Relaxed structures from a DFT study of the reaction NH2* + aniline → NHPh* + NH3 (surface group's replacement) on amorphous Si2N2O with 1.7 NH2, 3.4 OH and 3.4 NH per nm²

They can include metastable forms, forms that only their symmetry keeps from distorting, and reference structures, such as a clean host or a free molecule. Many lattices were held, and may come from another functional. Learned potentials proposed many of the starting structures, and made any amorphous part.

A slab (6 C, 31 H, 39 N, 18 O and 35 Si atoms), relaxed in r2SCAN+rVV10 with the first 43 atoms held:
129
Lattice="10.922 0 0 0.0679 10.7905 0 0 0 27.5" pbc="T T F"
H 0.708 9.594 6
H 10.115 7.177 6.79
N 0.896 10.101 6.853
H 7.609 5.787 6.981
H 4.85 7.588 7.139
H 3.106 3.447 7.18
H 0.412 4.178 7.151
H 6.426 8.573 7.28
H 3.903 5.499 7.486
H 7.761 3.693 7.649
O 9.733 1.228 7.785
H 4.053 0.94 7.923
N 7.094 8.241 7.956
Si 10.594 10.637 7.956
N 2.712 3.195 8.079
Si 4.576 6.609 8.206
Si 7.427 6.565 8.23
Si 10.137 7.73 8.165
N 9.49 9.339 8.226
N 7.232 0.273 8.261
Si 1.631 9.395 8.302
H 3.095 9.39 8.338
N 7.762 3.069 8.437
Si 1.142 3.917 8.402
H 6.286 0.528 8.525
Si 8.35 1.501 8.583
N 0.922 7.84 8.628
Si 3.59 1.934 8.909
Si 7.85 9.495 8.861
N 6.018 6.035 9.082
N 8.939 6.819 9.06
N 0.775 10.541 9.269
N 3.588 7.161 9.469
O 0.424 2.97 9.571
N 1.164 5.246 9.554
Si 1.85 6.815 9.665
O 4.874 2.335 9.835
O 2.588 1.441 10.069
Si 8.107 3.356 10.133
N 8.503 1.684 10.305
N 9.365 4.446 10.44
Si 9.002 6.091 10.548
Si 0.161 4.258 10.594
Si 1.456 0.442 10.605
N 7.655 9.656 10.611
Si 6.171 5.472 10.738
N 6.687 3.828 10.954
Si 3.836 7.176 11.185
Si 7.766 0.534 11.25
Si 5.569 2.569 11.286
O 10.343 6.605 11.282
N 2.106 7.257 11.347
O 2.451 10.038 11.268
N 7.532 6.299 11.411
O 4.795 5.889 11.499
N 0.424 1.04 11.878
N 6.268 1.111 11.959
O 4.398 8.38 12.129
Si 1.799 8.782 12.056
N 0.129 9.109 12.055
O 4.6 3.349 12.309
N 0.432 4.021 12.314
Si 7.961 9.208 12.322
Si 10.416 7.643 12.54
N 8.795 10.732 12.536
Si 10.462 10.61 12.668
Si 0.823 2.416 12.861
N 8.823 7.911 12.972
Si 7.988 6.398 13.083
N 2.438 2.226 13.31
Si 5.922 0.206 13.446
N 6.635 9.36 13.421
Si 3.665 3.371 13.597
Si 3.983 8.992 13.639
Si 10.781 5.08 13.693
N 0.38 6.753 13.682
N 2.308 8.694 13.707
N 4.31 10.697 13.744
N 9.021 5.165 13.766
O 3.183 4.83 14.087
O 10.885 2.126 14.25
N 6.887 6.449 14.332
O 10.711 10.45 14.303
Si 3.223 1.124 14.398
O 6.582 1.078 14.689
Si 6.425 8.069 14.652
Si 1.387 7.673 14.758
N 4.306 2.419 14.9
N 4.76 8.219 14.935
O 6.526 3.889 14.955
N 0.668 4.549 15.105
Si 7.899 4.833 15.096
Si 0.33 0.862 15.217
H 9.253 2.944 15.298
H 4.219 7.451 15.333
Si 5.948 2.422 15.395
N 2.006 0.641 15.498
Si 2.27 5.016 15.453
H 10.816 9.104 15.488
H 0.139 3.978 15.756
N 2.377 6.689 15.767
O 0.507 8.469 15.891
N 8.923 3.648 15.953
O 7.325 8.492 15.995
H 2.268 10.661 16.13
H 7.403 9.434 16.17
H 3.32 3.383 16.467
H 7.933 6.934 16.507
O 10.517 0.927 16.662
H 9.562 1.035 16.659
H 8.415 3.15 16.681
O 2.856 4.197 16.733
N 8.102 5.929 16.702
H 2.238 6.941 16.74
H 9.09 5.799 16.926
H 5.455 6.073 16.859
N 6.256 2.198 17.066
H 6.021 1.3 17.466
H 5.99 2.934 17.71
C 5.91 5.639 17.744
C 7.292 5.492 17.82
H 4.042 5.276 18.718
C 5.12 5.19 18.796
C 7.886 4.893 18.923
H 8.964 4.764 18.953
C 5.705 4.593 19.909
C 7.087 4.443 19.968
H 5.084 4.237 20.723
H 7.549 3.971 20.828

A slab (6 C, 31 H, 39 N, 18 O and 35 Si atoms), relaxed in r2SCAN+rVV10 with the first 43 atoms held:
129
Lattice="10.922 0 0 0.0679 10.7905 0 0 0 27.5" pbc="T T F"
H 0.708 9.594 6
H 10.115 7.177 6.79
N 0.896 10.101 6.853
H 7.609 5.787 6.981
H 4.85 7.588 7.139
H 3.106 3.447 7.18
H 0.412 4.178 7.151
H 6.426 8.573 7.28
H 3.903 5.499 7.486
H 7.761 3.693 7.649
O 9.733 1.228 7.785
H 4.053 0.94 7.923
N 7.094 8.241 7.956
Si 10.594 10.637 7.956
N 2.712 3.195 8.079
Si 4.576 6.609 8.206
Si 7.427 6.565 8.23
Si 10.137 7.73 8.165
N 9.49 9.339 8.226
N 7.232 0.273 8.261
Si 1.631 9.395 8.302
H 3.095 9.39 8.338
N 7.762 3.069 8.437
Si 1.142 3.917 8.402
H 6.286 0.528 8.525
Si 8.35 1.501 8.583
N 0.922 7.84 8.628
Si 3.59 1.934 8.909
Si 7.85 9.495 8.861
N 6.018 6.035 9.082
N 8.939 6.819 9.06
N 0.775 10.541 9.269
N 3.588 7.161 9.469
O 0.424 2.97 9.571
N 1.164 5.246 9.554
Si 1.85 6.815 9.665
O 4.874 2.335 9.835
O 2.588 1.441 10.069
Si 8.107 3.356 10.133
N 8.503 1.684 10.305
N 9.365 4.446 10.44
Si 9.002 6.091 10.548
Si 0.161 4.258 10.594
Si 1.464 0.434 10.601
N 7.651 9.654 10.606
Si 6.172 5.471 10.738
N 6.687 3.828 10.954
Si 7.76 0.532 11.241
Si 3.838 7.17 11.188
Si 5.572 2.564 11.284
O 10.347 6.588 11.29
N 2.107 7.248 11.35
O 2.461 10.034 11.263
N 7.531 6.301 11.411
O 4.794 5.881 11.498
N 0.429 1.033 11.87
N 6.264 1.103 11.945
N 0.14 9.097 12.024
O 4.391 8.373 12.138
Si 1.813 8.778 12.055
O 4.603 3.337 12.312
N 0.414 4.008 12.326
Si 7.953 9.213 12.32
Si 10.419 7.643 12.533
N 8.799 10.736 12.521
Si 10.462 10.592 12.635
Si 0.827 2.4 12.851
N 8.828 7.924 12.958
Si 7.987 6.423 13.081
N 2.438 2.227 13.323
Si 5.93 0.205 13.444
N 6.634 9.364 13.412
Si 3.669 3.373 13.599
Si 10.758 5.095 13.697
N 0.367 6.76 13.699
N 2.31 8.698 13.71
Si 3.996 8.982 13.658
N 9.002 5.185 13.791
N 4.317 10.697 13.752
O 3.198 4.835 14.084
O 10.916 2.095 14.272
N 6.896 6.489 14.345
O 10.727 10.411 14.258
Si 3.232 1.12 14.408
O 6.597 1.121 14.645
Si 6.464 8.133 14.721
Si 1.374 7.695 14.763
N 4.303 2.428 14.914
O 6.546 3.891 14.912
N 4.778 8.225 14.953
H 9.114 2.763 15.081
N 0.645 4.553 15.127
Si 7.795 4.982 15.106
Si 0.337 0.781 15.207
H 0.553 3.558 15.293
Si 5.953 2.439 15.366
Si 2.273 5.04 15.444
H 4.274 7.447 15.371
N 2.013 0.638 15.511
H 10.687 8.99 15.54
N 8.867 3.436 15.806
N 2.347 6.699 15.765
O 0.495 8.476 15.908
O 7.356 8.782 15.939
H 9.741 3.726 16.238
H 2.3 10.697 16.182
H 3.364 3.403 16.414
H 8.301 2.956 16.513
H 9.573 0.458 16.612
O 10.46 0.835 16.619
O 2.85 4.181 16.699
H 5.377 5.355 16.662
N 8.037 5.651 16.717
H 2.238 6.95 16.741
H 7.308 8.323 16.789
N 6.338 2.263 17.029
H 9 5.849 16.962
H 6.21 1.351 17.447
C 5.752 5.979 17.468
C 7.133 6.221 17.586
H 6.048 2.989 17.673
H 3.811 6.28 18.292
C 4.864 6.525 18.384
C 7.573 7.049 18.638
H 8.638 7.247 18.74
C 5.307 7.339 19.423
C 6.67 7.596 19.538
H 4.605 7.754 20.137
H 7.04 8.224 20.343

A slab (6 C, 31 H, 39 N, 18 O and 35 Si atoms), relaxed in r2SCAN+rVV10 with the first 43 atoms held:
129
Lattice="10.922 0 0 0.0679 10.7905 0 0 0 27.5" pbc="T T F"
H 0.708 9.594 6
H 10.115 7.177 6.79
N 0.896 10.101 6.853
H 7.609 5.787 6.981
H 4.85 7.588 7.139
H 3.106 3.447 7.18
H 0.412 4.178 7.151
H 6.426 8.573 7.28
H 3.903 5.499 7.486
H 7.761 3.693 7.649
O 9.733 1.228 7.785
H 4.053 0.94 7.923
N 7.094 8.241 7.956
Si 10.594 10.637 7.956
N 2.712 3.195 8.079
Si 4.576 6.609 8.206
Si 7.427 6.565 8.23
Si 10.137 7.73 8.165
N 9.49 9.339 8.226
N 7.232 0.273 8.261
Si 1.631 9.395 8.302
H 3.095 9.39 8.338
N 7.762 3.069 8.437
Si 1.142 3.917 8.402
H 6.286 0.528 8.525
Si 8.35 1.501 8.583
N 0.922 7.84 8.628
Si 3.59 1.934 8.909
Si 7.85 9.495 8.861
N 6.018 6.035 9.082
N 8.939 6.819 9.06
N 0.775 10.541 9.269
N 3.588 7.161 9.469
O 0.424 2.97 9.571
N 1.164 5.246 9.554
Si 1.85 6.815 9.665
O 4.874 2.335 9.835
O 2.588 1.441 10.069
Si 8.107 3.356 10.133
N 8.503 1.684 10.305
N 9.365 4.446 10.44
Si 9.002 6.091 10.548
Si 0.161 4.258 10.594
Si 1.462 0.436 10.603
N 7.65 9.656 10.61
Si 6.168 5.468 10.734
N 6.686 3.827 10.954
Si 7.76 0.533 11.243
Si 3.837 7.173 11.189
Si 5.57 2.564 11.287
O 10.342 6.591 11.296
N 2.106 7.249 11.35
O 2.455 10.033 11.267
N 7.529 6.301 11.396
O 4.792 5.882 11.496
N 0.429 1.035 11.877
N 6.264 1.105 11.949
N 0.134 9.098 12.036
O 4.393 8.374 12.139
Si 1.807 8.776 12.059
O 4.603 3.339 12.316
N 0.408 4.011 12.328
Si 7.947 9.217 12.328
Si 10.41 7.644 12.542
N 8.796 10.737 12.528
Si 10.459 10.596 12.644
Si 0.824 2.405 12.857
N 8.815 7.919 12.962
Si 7.973 6.415 13.061
N 2.435 2.236 13.33
N 6.63 9.368 13.429
Si 5.926 0.21 13.45
Si 3.67 3.377 13.605
Si 10.75 5.098 13.698
N 0.363 6.761 13.703
N 2.311 8.694 13.712
Si 3.995 8.99 13.656
N 4.31 10.705 13.747
N 8.993 5.192 13.795
O 3.193 4.839 14.09
O 10.908 2.103 14.277
N 6.848 6.458 14.29
O 10.721 10.419 14.27
Si 3.23 1.127 14.412
O 6.593 1.122 14.653
Si 6.453 8.103 14.712
Si 1.378 7.691 14.768
N 4.304 2.432 14.92
O 6.551 3.89 14.942
N 4.776 8.245 14.959
N 0.629 4.559 15.129
Si 7.774 5.013 15.096
Si 0.333 0.793 15.215
H 9.082 2.788 15.154
H 0.535 3.565 15.3
Si 5.951 2.436 15.388
Si 2.26 5.033 15.445
H 4.254 7.493 15.404
N 2.01 0.643 15.513
H 10.711 9.013 15.53
N 2.347 6.692 15.778
N 8.853 3.479 15.868
O 0.499 8.477 15.908
O 7.369 8.553 15.992
H 2.296 10.71 16.191
H 9.739 3.762 16.281
H 3.36 3.395 16.41
H 7.777 7.758 16.386
H 9.585 0.462 16.646
O 10.465 0.854 16.631
H 8.286 3.008 16.584
H 5.354 5.598 16.605
O 2.802 4.144 16.691
N 8.03 5.82 16.669
H 2.207 6.931 16.754
N 6.333 2.239 17.046
H 9.001 5.805 16.966
H 6.232 1.318 17.453
C 5.785 5.567 17.603
H 6.036 2.954 17.701
C 7.175 5.664 17.768
H 3.89 5.32 18.553
C 4.958 5.421 18.711
C 7.698 5.628 19.069
H 8.773 5.711 19.209
C 5.486 5.38 19.997
C 6.862 5.491 20.167
H 4.833 5.266 20.855
H 7.293 5.463 21.162

A slab (6 C, 31 H, 39 N, 18 O and 35 Si atoms), relaxed in r2SCAN+rVV10 with the first 43 atoms held:
129
Lattice="10.922 0 0 0.0679 10.7905 0 0 0 27.5" pbc="T T F"
H 0.708 9.594 6
H 10.115 7.177 6.79
N 0.896 10.101 6.853
H 7.609 5.787 6.981
H 4.85 7.588 7.139
H 3.106 3.447 7.18
H 0.412 4.178 7.151
H 6.426 8.573 7.28
H 3.903 5.499 7.486
H 7.761 3.693 7.649
O 9.733 1.228 7.785
H 4.053 0.94 7.923
N 7.094 8.241 7.956
Si 10.594 10.637 7.956
N 2.712 3.195 8.079
Si 4.576 6.609 8.206
Si 7.427 6.565 8.23
Si 10.137 7.73 8.165
N 9.49 9.339 8.226
N 7.232 0.273 8.261
Si 1.631 9.395 8.302
H 3.095 9.39 8.338
N 7.762 3.069 8.437
Si 1.142 3.917 8.402
H 6.286 0.528 8.525
Si 8.35 1.501 8.583
N 0.922 7.84 8.628
Si 3.59 1.934 8.909
Si 7.85 9.495 8.861
N 6.018 6.035 9.082
N 8.939 6.819 9.06
N 0.775 10.541 9.269
N 3.588 7.161 9.469
O 0.424 2.97 9.571
N 1.164 5.246 9.554
Si 1.85 6.815 9.665
O 4.874 2.335 9.835
O 2.588 1.441 10.069
Si 8.107 3.356 10.133
N 8.503 1.684 10.305
N 9.365 4.446 10.44
Si 9.002 6.091 10.548
Si 0.161 4.258 10.594
Si 1.46 0.439 10.608
N 7.653 9.654 10.611
Si 6.162 5.464 10.729
N 6.686 3.827 10.955
Si 3.833 7.174 11.189
Si 7.764 0.534 11.25
Si 5.567 2.563 11.29
O 10.335 6.605 11.294
N 2.102 7.253 11.348
O 2.453 10.032 11.269
N 7.524 6.306 11.391
O 4.794 5.885 11.498
N 0.439 1.043 11.888
N 6.26 1.1 11.954
O 4.388 8.368 12.147
Si 1.807 8.779 12.067
N 0.135 9.108 12.066
O 4.604 3.354 12.312
N 0.418 4.02 12.32
Si 7.955 9.212 12.325
Si 10.422 7.644 12.55
N 8.798 10.729 12.531
Si 10.465 10.614 12.671
Si 0.835 2.421 12.873
Si 7.997 6.418 13.034
N 8.823 7.916 12.976
N 2.451 2.241 13.348
Si 5.915 0.181 13.442
N 6.624 9.336 13.413
Si 3.695 3.369 13.622
Si 10.745 5.076 13.702
N 0.363 6.744 13.698
N 2.307 8.677 13.72
Si 3.983 8.979 13.664
N 8.981 5.155 13.775
N 4.3 10.69 13.751
O 3.211 4.824 14.129
O 10.895 2.144 14.263
N 6.854 6.457 14.282
O 10.72 10.461 14.301
Si 3.244 1.131 14.43
O 6.607 1.016 14.67
Si 6.447 8.112 14.715
Si 1.371 7.672 14.775
N 4.371 2.418 14.909
O 6.745 3.743 14.854
Si 7.694 5.064 14.975
N 4.777 8.232 14.964
N 0.621 4.564 15.124
Si 0.324 0.87 15.221
Si 6.036 2.364 15.386
H 4.251 7.5 15.439
N 2.005 0.675 15.529
Si 2.243 5.013 15.46
H 10.788 9.101 15.496
H 0.307 3.715 15.565
N 2.345 6.679 15.789
O 0.496 8.482 15.895
O 7.358 8.544 16.002
H 2.267 10.726 16.198
H 7.933 7.856 16.356
H 3.346 3.397 16.486
H 5.513 5.374 16.528
H 9.506 0.824 16.597
O 10.462 0.952 16.643
N 8.221 5.328 16.582
O 2.77 4.142 16.733
H 2.164 6.913 16.761
H 9.173 5.073 16.864
N 6.392 2.203 17.035
H 6.23 1.322 17.499
C 5.961 5.528 17.507
H 6.302 2.985 17.668
C 7.357 5.513 17.666
H 10.524 2.846 17.791
H 0.722 3.987 18.04
N 10.644 3.81 18.098
H 4.055 5.708 18.447
C 5.129 5.73 18.601
C 7.881 5.726 18.949
H 10.407 3.814 19.085
H 8.959 5.742 19.074
C 5.657 5.927 19.871
C 7.04 5.926 20.032
H 5.002 6.08 20.722
H 7.472 6.091 21.015

A slab (6 C, 31 H, 39 N, 18 O and 35 Si atoms), relaxed in r2SCAN+rVV10 with the first 43 atoms held:
129
Lattice="10.922 0 0 0.0679 10.7905 0 0 0 27.5" pbc="T T F"
H 0.708 9.594 6
H 10.115 7.177 6.79
N 0.896 10.101 6.853
H 7.609 5.787 6.981
H 4.85 7.588 7.139
H 3.106 3.447 7.18
H 0.412 4.178 7.151
H 6.426 8.573 7.28
H 3.903 5.499 7.486
H 7.761 3.693 7.649
O 9.733 1.228 7.785
H 4.053 0.94 7.923
N 7.094 8.241 7.956
Si 10.594 10.637 7.956
N 2.712 3.195 8.079
Si 4.576 6.609 8.206
Si 7.427 6.565 8.23
Si 10.137 7.73 8.165
N 9.49 9.339 8.226
N 7.232 0.273 8.261
Si 1.631 9.395 8.302
H 3.095 9.39 8.338
N 7.762 3.069 8.437
Si 1.142 3.917 8.402
H 6.286 0.528 8.525
Si 8.35 1.501 8.583
N 0.922 7.84 8.628
Si 3.59 1.934 8.909
Si 7.85 9.495 8.861
N 6.018 6.035 9.082
N 8.939 6.819 9.06
N 0.775 10.541 9.269
N 3.588 7.161 9.469
O 0.424 2.97 9.571
N 1.164 5.246 9.554
Si 1.85 6.815 9.665
O 4.874 2.335 9.835
O 2.588 1.441 10.069
Si 8.107 3.356 10.133
N 8.503 1.684 10.305
N 9.365 4.446 10.44
Si 9.002 6.091 10.548
Si 0.161 4.258 10.594
Si 1.46 0.439 10.607
N 7.653 9.655 10.61
Si 6.163 5.465 10.73
N 6.686 3.827 10.955
Si 3.833 7.174 11.189
Si 7.763 0.535 11.25
Si 5.567 2.564 11.29
O 10.338 6.602 11.292
N 2.102 7.253 11.348
O 2.455 10.033 11.268
N 7.524 6.307 11.393
O 4.794 5.886 11.499
N 0.439 1.042 11.887
N 6.26 1.1 11.955
O 4.387 8.37 12.145
Si 1.808 8.78 12.065
N 0.137 9.108 12.06
O 4.603 3.353 12.312
N 0.422 4.019 12.32
Si 7.958 9.213 12.322
Si 10.424 7.644 12.546
N 8.799 10.73 12.529
Si 10.466 10.612 12.67
Si 0.836 2.419 12.873
Si 8.001 6.423 13.036
N 8.827 7.918 12.969
N 2.451 2.237 13.349
Si 5.916 0.181 13.444
N 6.629 9.338 13.414
Si 3.694 3.367 13.622
Si 10.747 5.076 13.7
N 0.361 6.746 13.699
N 2.305 8.678 13.719
Si 3.982 8.974 13.664
N 8.983 5.149 13.763
N 4.303 10.685 13.757
O 3.214 4.823 14.13
O 10.897 2.14 14.264
N 6.87 6.466 14.298
O 10.721 10.455 14.297
Si 3.243 1.127 14.431
O 6.607 1.018 14.672
Si 6.45 8.123 14.715
O 6.735 3.747 14.817
Si 1.368 7.674 14.775
N 4.369 2.415 14.91
Si 7.701 5.055 14.965
N 4.774 8.211 14.954
N 0.623 4.562 15.122
Si 0.323 0.86 15.22
Si 6.038 2.373 15.373
H 4.252 7.464 15.408
N 2.005 0.669 15.529
H 0.324 3.694 15.537
Si 2.245 5.014 15.46
H 10.749 9.06 15.533
N 2.344 6.68 15.787
O 0.503 8.479 15.907
O 7.375 8.632 15.964
H 2.265 10.711 16.189
H 3.336 3.395 16.491
H 9.502 0.816 16.587
O 10.458 0.949 16.64
H 5.53 5.332 16.557
N 8.227 5.264 16.575
H 7.573 7.983 16.65
O 2.777 4.153 16.739
H 2.157 6.913 16.758
H 9.177 5.022 16.876
N 6.409 2.251 17.023
H 6.212 1.398 17.525
C 5.997 5.71 17.464
H 6.358 3.06 17.628
C 7.398 5.704 17.601
H 10.431 2.906 17.83
H 0.651 4.037 18.038
N 10.57 3.877 18.103
H 4.111 6.156 18.353
C 5.187 6.186 18.487
C 7.948 6.196 18.796
H 9.028 6.215 18.902
H 10.33 3.928 19.088
C 5.741 6.667 19.668
C 7.126 6.665 19.811
H 5.105 7.035 20.465
H 7.577 7.043 20.723

A slab (6 C, 31 H, 39 N, 18 O and 35 Si atoms), relaxed in r2SCAN+rVV10 with the first 43 atoms held:
129
Lattice="10.922 0 0 0.0679 10.7905 0 0 0 27.5" pbc="T T F"
H 0.708 9.594 6
H 10.115 7.177 6.79
N 0.896 10.101 6.853
H 7.609 5.787 6.981
H 4.85 7.588 7.139
H 3.106 3.447 7.18
H 0.412 4.178 7.151
H 6.426 8.573 7.28
H 3.903 5.499 7.486
H 7.761 3.693 7.649
O 9.733 1.228 7.785
H 4.053 0.94 7.923
N 7.094 8.241 7.956
Si 10.594 10.637 7.956
N 2.712 3.195 8.079
Si 4.576 6.609 8.206
Si 7.427 6.565 8.23
Si 10.137 7.73 8.165
N 9.49 9.339 8.226
N 7.232 0.273 8.261
Si 1.631 9.395 8.302
H 3.095 9.39 8.338
N 7.762 3.069 8.437
Si 1.142 3.917 8.402
H 6.286 0.528 8.525
Si 8.35 1.501 8.583
N 0.922 7.84 8.628
Si 3.59 1.934 8.909
Si 7.85 9.495 8.861
N 6.018 6.035 9.082
N 8.939 6.819 9.06
N 0.775 10.541 9.269
N 3.588 7.161 9.469
O 0.424 2.97 9.571
N 1.164 5.246 9.554
Si 1.85 6.815 9.665
O 4.874 2.335 9.835
O 2.588 1.441 10.069
Si 8.107 3.356 10.133
N 8.503 1.684 10.305
N 9.365 4.446 10.44
Si 9.002 6.091 10.548
Si 0.161 4.258 10.594
Si 1.459 0.438 10.61
N 7.654 9.658 10.608
Si 6.163 5.466 10.728
N 6.687 3.828 10.953
Si 3.831 7.171 11.19
Si 7.768 0.537 11.254
Si 5.567 2.568 11.289
O 10.337 6.611 11.284
N 2.101 7.255 11.348
O 2.453 10.031 11.273
N 7.522 6.312 11.387
O 4.793 5.884 11.497
N 0.436 1.037 11.892
N 6.264 1.106 11.96
Si 1.806 8.777 12.072
N 0.137 9.108 12.082
O 4.387 8.358 12.159
O 4.598 3.359 12.304
N 0.416 4.015 12.322
Si 7.964 9.208 12.311
N 8.799 10.726 12.533
Si 10.425 7.637 12.551
Si 10.466 10.613 12.689
Si 0.831 2.416 12.875
Si 8.005 6.416 13.029
N 8.826 7.916 12.97
N 2.453 2.233 13.336
Si 5.916 0.171 13.432
N 6.627 9.33 13.396
Si 3.683 3.372 13.609
Si 10.735 5.068 13.711
N 0.364 6.731 13.694
N 2.305 8.667 13.726
Si 3.976 8.973 13.671
N 4.307 10.68 13.749
N 8.975 5.159 13.756
O 3.192 4.82 14.121
O 10.892 2.141 14.266
N 6.857 6.459 14.278
O 10.708 10.471 14.32
Si 3.245 1.123 14.42
O 6.613 0.977 14.69
O 6.804 3.682 14.749
Si 6.449 8.103 14.685
Si 1.361 7.66 14.778
N 4.377 2.418 14.891
Si 7.669 5.051 14.963
N 4.778 8.224 14.977
N 0.61 4.555 15.141
Si 0.329 0.878 15.24
Si 6.034 2.363 15.331
H 4.262 7.449 15.395
N 2.014 0.664 15.503
Si 2.239 5 15.469
H 10.773 9.094 15.483
H 0.316 3.682 15.55
N 2.335 6.669 15.794
O 0.464 8.459 15.884
O 7.393 8.491 15.97
H 7.625 9.422 16.053
H 2.295 10.784 16.24
H 3.277 3.336 16.487
O 10.441 0.998 16.636
N 8.015 5.238 16.606
O 2.796 4.142 16.734
H 2.121 6.876 16.765
H 8.433 6.113 16.896
N 6.276 2.205 17.024
H 4.941 9.601 16.981
H 8.379 4.463 17.141
H 7.191 1.861 17.295
H 5.333 0.411 17.43
H 0.024 0.829 17.45
H 6.047 3.009 17.598
N 4.844 10.374 17.628
H 2.898 8.606 17.767
C 2.647 9.564 18.212
C 3.617 10.582 18.197
H 0.66 8.984 18.742
C 3.218 1.032 18.775
H 3.953 1.831 18.767
C 1.395 9.782 18.767
C 1.003 0.227 19.328
C 1.966 1.24 19.325
H 0.033 0.386 19.789
H 1.733 2.21 19.754

A slab (6 C, 31 H, 39 N, 18 O and 35 Si atoms), relaxed in r2SCAN+rVV10 with the first 43 atoms held:
129
Lattice="10.922 0 0 0.0679 10.7905 0 0 0 27.5" pbc="T T F"
H 0.708 9.594 6
H 10.115 7.177 6.79
N 0.896 10.101 6.853
H 7.609 5.787 6.981
H 4.85 7.588 7.139
H 3.106 3.447 7.18
H 0.412 4.178 7.151
H 6.426 8.573 7.28
H 3.903 5.499 7.486
H 7.761 3.693 7.649
O 9.733 1.228 7.785
H 4.053 0.94 7.923
N 7.094 8.241 7.956
Si 10.594 10.637 7.956
N 2.712 3.195 8.079
Si 4.576 6.609 8.206
Si 7.427 6.565 8.23
Si 10.137 7.73 8.165
N 9.49 9.339 8.226
N 7.232 0.273 8.261
Si 1.631 9.395 8.302
H 3.095 9.39 8.338
N 7.762 3.069 8.437
Si 1.142 3.917 8.402
H 6.286 0.528 8.525
Si 8.35 1.501 8.583
N 0.922 7.84 8.628
Si 3.59 1.934 8.909
Si 7.85 9.495 8.861
N 6.018 6.035 9.082
N 8.939 6.819 9.06
N 0.775 10.541 9.269
N 3.588 7.161 9.469
O 0.424 2.97 9.571
N 1.164 5.246 9.554
Si 1.85 6.815 9.665
O 4.874 2.335 9.835
O 2.588 1.441 10.069
Si 8.107 3.356 10.133
N 8.503 1.684 10.305
N 9.365 4.446 10.44
Si 9.002 6.091 10.548
Si 0.161 4.258 10.594
Si 1.457 0.44 10.607
N 7.658 9.654 10.61
Si 6.163 5.468 10.732
N 6.686 3.829 10.955
Si 3.831 7.177 11.189
Si 7.765 0.535 11.254
Si 5.567 2.564 11.29
O 10.335 6.615 11.284
N 2.1 7.259 11.346
O 2.45 10.035 11.267
N 7.526 6.311 11.395
O 4.797 5.894 11.501
N 0.432 1.041 11.885
N 6.262 1.101 11.961
O 4.38 8.377 12.143
Si 1.805 8.783 12.068
N 0.134 9.11 12.085
O 4.598 3.356 12.306
N 0.425 4.02 12.318
Si 7.963 9.205 12.317
N 8.797 10.726 12.535
Si 10.431 7.635 12.553
Si 10.464 10.618 12.681
Si 0.835 2.42 12.862
Si 8.016 6.409 13.036
N 8.833 7.916 12.987
N 2.45 2.225 13.329
Si 5.917 0.172 13.445
N 6.631 9.326 13.404
Si 3.68 3.367 13.609
Si 10.755 5.063 13.716
N 0.375 6.726 13.69
N 2.296 8.689 13.721
Si 3.97 8.977 13.664
N 8.99 5.149 13.766
N 4.304 10.682 13.758
O 3.193 4.819 14.111
O 10.887 2.165 14.25
N 6.889 6.457 14.298
O 10.707 10.497 14.319
Si 3.237 1.123 14.426
O 6.607 1.001 14.686
Si 6.429 8.096 14.69
O 6.734 3.725 14.809
Si 1.362 7.672 14.774
N 4.361 2.415 14.896
N 4.769 8.196 14.938
Si 7.692 5.034 14.976
Si 0.326 0.912 15.234
N 0.636 4.563 15.15
Si 6.019 2.364 15.359
H 4.236 7.464 15.405
H 10.864 9.197 15.389
N 2.001 0.693 15.527
Si 2.264 5.03 15.472
H 0.334 3.707 15.59
N 2.344 6.694 15.772
O 0.421 8.479 15.839
H 8.211 8.496 15.992
O 7.251 8.537 16.051
H 2.21 0.041 16.282
H 3.356 3.396 16.448
H 9.53 1.041 16.645
N 8.129 5.114 16.607
O 10.493 1.027 16.663
O 2.873 4.193 16.731
H 2.328 6.997 16.745
H 8.891 5.705 16.911
N 6.374 2.244 17.027
H 8.087 4.26 17.148
H 6.293 1.332 17.457
H 6.146 7.383 17.562
H 6.026 2.95 17.662
H 5.661 9.719 17.674
H 5.015 6.192 18.009
H 3.892 0.692 18.067
N 5.338 7.141 18.118
C 4.675 9.464 18.05
C 4.379 8.113 18.296
C 3.713 10.44 18.26
C 2.429 10.108 18.695
H 1.609 0.086 18.839
C 3.096 7.784 18.764
C 2.136 8.771 18.946
H 2.865 6.745 18.992
H 1.145 8.491 19.29
